Relaxed structures from a DFT study of the gas-phase ligand exchange RuF5 + AlH(CH3)2 → RuHF4 + Al(CH3)2F

They can include metastable forms and fragments. Learned potentials proposed many of the starting structures.

The products' complex (1 Al, 2 C, 5 F, 7 H and 1 Ru atoms, quartet), relaxed in ωB97X-D3(BJ):
16
pbc="F F F"
Ru 2.185 -1.541 -0.356
F -0.286 0.837 -1.857
F 0.293 -1.681 -1.035
F 3.689 -1.15 0.583
F 1.131 0.064 0.459
F 2.658 -3.125 -1.15
Al -0.424 -0.058 -0.461
C -2.027 -0.528 0.517
H -2.83 0.216 0.399
H -2.414 -1.498 0.162
H -1.824 -0.629 1.596
C -0.674 2.368 0.648
H 0.3 2.678 0.262
H -1.572 2.64 0.09
H -0.764 2.073 1.696
H 2.559 -0.667 -1.555

The products' complex (1 Al, 2 C, 5 F, 7 H and 1 Ru atoms, quartet), relaxed in ωB97X-V:
16
pbc="F F F"
Ru 2.189 -1.519 -0.38
F -0.326 0.812 -1.853
F 0.298 -1.701 -1.046
F 3.69 -1.089 0.547
F 1.13 0.054 0.431
F 2.682 -3.094 -1.169
Al -0.436 -0.1 -0.468
C -2.019 -0.567 0.545
H -2.821 0.182 0.447
H -2.422 -1.535 0.196
H -1.796 -0.675 1.621
C -0.673 2.399 0.654
H 0.297 2.705 0.254
H -1.579 2.665 0.102
H -0.752 2.11 1.706
H 2.536 -0.647 -1.587
